Relaxed point defects in YIn3 (Pm-3m)

Each is one defect in a periodic cell, named by the atoms that it adds and removes. Nearby atoms may have rearranged, and its site needn't be the most stable one. Unless it was free, the lattice is the bulk crystal's, which may come from another functional.

One Y vacancy (In36Y11), relaxed in LDA:
47
Lattice="4.5103 9.0207 4.5103 -4.5103 -13.531 -18.0414 -18.0414 -13.531 -4.5103" pbc="T T T"
In -15.86 -20.231 -18.043
Y -13.517 -18.047 -18.047
In -18.043 -20.231 -15.86
In -15.858 -18.049 -15.858
In -6.687 -13.531 -15.865
In -4.513 -11.354 -15.864
In -13.54 -15.796 -15.8
In -11.286 -13.527 -15.777
Y -18.047 -18.047 -13.517
In -15.8 -15.796 -13.54
Y -13.534 -13.561 -13.534
Y -9.015 -13.531 -13.537
In -6.761 -11.288 -13.547
Y -4.512 -9.021 -13.529
In -2.177 -6.688 -13.528
In -15.777 -13.527 -11.286
In -11.276 -13.531 -11.276
In -9.027 -11.272 -11.29
In -6.765 -9.021 -11.277
In -4.494 -6.753 -11.281
Y -13.537 -13.531 -9.015
In -11.29 -11.272 -9.027
Y -9.021 -9.021 -9.021
In -6.751 -6.769 -9.014
In -2.255 -6.766 -9.021
In -13.547 -11.288 -6.761
In -11.277 -9.021 -6.765
In -9.014 -6.769 -6.751
In -2.264 -4.514 -6.755
In 0 -2.255 -6.766
In -15.865 -13.531 -6.687
In -15.864 -11.354 -4.513
Y -13.529 -9.021 -4.512
In -11.281 -6.753 -4.494
Y -4.508 -4.481 -4.508
In -2.242 -2.245 -4.501
Y 0.006 0.006 -4.524
In -9.021 -6.766 -2.255
In -6.755 -4.514 -2.264
In -13.528 -6.688 -2.177
In -4.501 -2.245 -2.242
In -2.183 0.008 -2.183
In 0.002 2.19 -2.181
In -6.766 -2.255 0
Y -4.524 0.006 0.006
In -2.181 2.19 0.002
In 2.255 4.51 2.255

One In vacancy (In35Y12), relaxed in LDA:
47
Lattice="4.5103 9.0207 4.5103 -4.5103 -13.531 -18.0414 -18.0414 -13.531 -4.5103" pbc="T T T"
Y -13.531 -18.041 -18.041
In -18.044 -20.279 -15.784
In -15.853 -17.971 -15.789
In -13.503 -15.787 -15.784
In -11.276 -13.531 -15.786
In -6.698 -13.456 -15.789
In -2.323 -9.095 -15.784
In -15.851 -15.785 -13.607
In -6.699 -11.274 -13.596
Y -18.041 -18.076 -13.505
Y -13.531 -13.527 -13.531
In -11.272 -11.277 -13.519
Y -4.513 -8.986 -13.503
In -2.255 -6.766 -13.531
In -15.783 -13.55 -11.282
In -9.015 -11.25 -11.304
In -6.762 -9.024 -11.276
In -4.481 -6.734 -11.264
Y -13.529 -13.526 -9.023
In -11.276 -11.276 -9.021
Y -9.023 -9.026 -9.018
In -6.762 -6.767 -9.033
In -2.262 -6.765 -9.029
Y -4.505 -4.505 -9.011
In -15.789 -13.528 -6.765
In -11.271 -9.003 -6.766
In -9.021 -6.766 -6.766
In -6.771 -4.528 -6.765
In -2.255 -4.51 -6.766
In -0.005 -2.256 -6.788
In -13.537 -11.302 -6.737
Y -13.537 -9.026 -4.52
In -11.279 -6.764 -4.498
Y -4.511 -4.475 -4.537
In -2.248 -2.256 -4.502
Y 0 0 -4.51
In -15.852 -11.278 -4.446
In -13.561 -6.797 -2.267
In -9.049 -6.765 -2.257
In -6.698 -4.581 -2.252
In -4.507 -2.272 -2.257
In -2.258 0.019 -2.249
In 0.005 2.256 -2.233
Y -13.528 -4.545 -0.028
In -6.769 -2.254 -0.012
Y -4.51 -0.004 0
In -2.19 2.254 0.076
